Relaxed point defects in Ag2CdSnTe2Se2 (Fmm2)

Each is one defect in a periodic cell, named by the atoms that it adds and removes. Nearby atoms may have rearranged, and its site needn't be the most stable one. Unless it was free, the lattice is the bulk crystal's, which may come from another functional.

One interstitial H atom (Ag12Cd6HSe12Sn6Te12, charge +1), loosely relaxed in r2SCAN+rVV10:
49
Lattice="-4.3257 8.9173 6.2887 -4.3257 8.9173 -6.2887 -8.6515 -8.9173 0" pbc="T T T"
Ag -10.823 2.203 -6.264
Ag -6.501 6.667 -6.265
Se -10.755 -0.019 -4.898
Se -10.916 4.413 -4.883
Se -6.406 4.431 -4.912
Se -6.578 8.883 -4.891
Sn -8.683 -0.041 -3.363
Sn -13.012 4.448 -3.368
Cd -8.645 4.44 -3.433
Cd -4.332 8.878 -3.424
Sn -4.363 4.439 -3.334
Sn -8.628 8.88 -3.318
Te -8.632 -2.222 -1.677
Te -13.074 2.224 -1.712
Te -8.483 2.173 -1.728
Te -4.306 2.22 -1.705
Te -13.034 6.655 -1.713
Te -8.711 6.657 -1.691
Te -4.395 6.654 -1.695
Te -8.688 11.094 -1.683
Ag -10.758 2.78 -0.465
Ag -10.848 -2.34 -0.091
Ag -6.465 -2.298 0.022
Ag -2.17 2.191 0.031
Ag -10.888 6.589 0.003
Ag -15.166 6.673 0.034
Ag -6.562 6.665 0.004
Ag -6.555 11.136 0.049
Ag -6.392 2.206 0.097
Ag -10.828 11.1 0.054
H -11.058 0.991 0.706
Se -10.766 -4.493 1.39
Se -6.347 -0.055 1.38
Se -6.595 4.448 1.388
Se -10.954 8.842 1.356
Se -6.474 8.889 1.372
Se -6.618 13.366 1.395
Se -10.786 4.432 1.479
Se -10.91 -0.256 1.573
Cd -4.361 4.408 2.876
Cd -13.08 4.46 2.908
Cd -8.742 8.909 2.856
Cd -8.46 0.041 2.965
Sn -8.65 4.466 2.955
Sn -4.525 8.898 3.04
Te -12.983 2.208 4.62
Te -8.658 2.274 4.624
Te -8.649 6.676 4.591
Te -4.339 6.656 4.603

One interstitial H atom (Ag12Cd6HSe12Sn6Te12, charge -1), loosely relaxed in r2SCAN+rVV10:
49
Lattice="-4.3257 8.9173 6.2887 -4.3257 8.9173 -6.2887 -8.6515 -8.9173 0" pbc="T T T"
H -8.775 4.48 -6.157
Se -10.013 4.481 -5.353
Se -6.596 8.897 -4.864
Se -10.768 0.004 -4.787
Se -6.23 4.463 -4.846
Sn -12.863 4.457 -3.731
Sn -8.67 -0.009 -3.278
Sn -4.192 4.482 -3.28
Sn -8.654 8.922 -3.305
Cd -4.385 9.018 -3.295
Cd -8.388 4.471 -3.24
Te -13.098 2.393 -1.754
Te -13.128 6.542 -1.777
Te -4.331 2.215 -1.724
Te -4.334 6.701 -1.671
Te -8.713 -2.21 -1.577
Te -8.667 2.191 -1.608
Te -8.658 6.741 -1.599
Te -8.72 11.107 -1.615
Ag -6.423 -2.085 -0.108
Ag -10.969 2.268 -0.075
Ag -10.987 6.663 -0.116
Ag -2.241 -2.241 0.032
Ag -6.454 2.236 0.046
Ag -15.075 11.021 -0.022
Ag -6.52 11.254 0.021
Ag -2.24 2.251 0.09
Ag -15.155 6.733 0.065
Ag -6.465 6.736 0.094
Ag -10.914 11.152 0.081
Ag -10.901 -2.219 0.154
Se -6.386 0.003 1.424
Se -10.928 0.076 1.417
Se -10.787 4.476 1.369
Se -6.618 4.47 1.395
Se -10.985 8.869 1.377
Se -6.329 9.002 1.388
Se -15.115 4.504 1.464
Se -2.321 4.454 1.457
Cd -8.657 8.994 2.719
Cd -8.664 -0.148 2.881
Sn -8.712 4.454 2.904
Sn -12.962 0.035 3.012
Cd -12.908 4.466 2.984
Cd -4.446 4.464 2.976
Te -8.595 6.754 4.43
Te -8.614 2.18 4.474
Te -13.001 2.23 4.714
Te -4.359 6.737 4.663
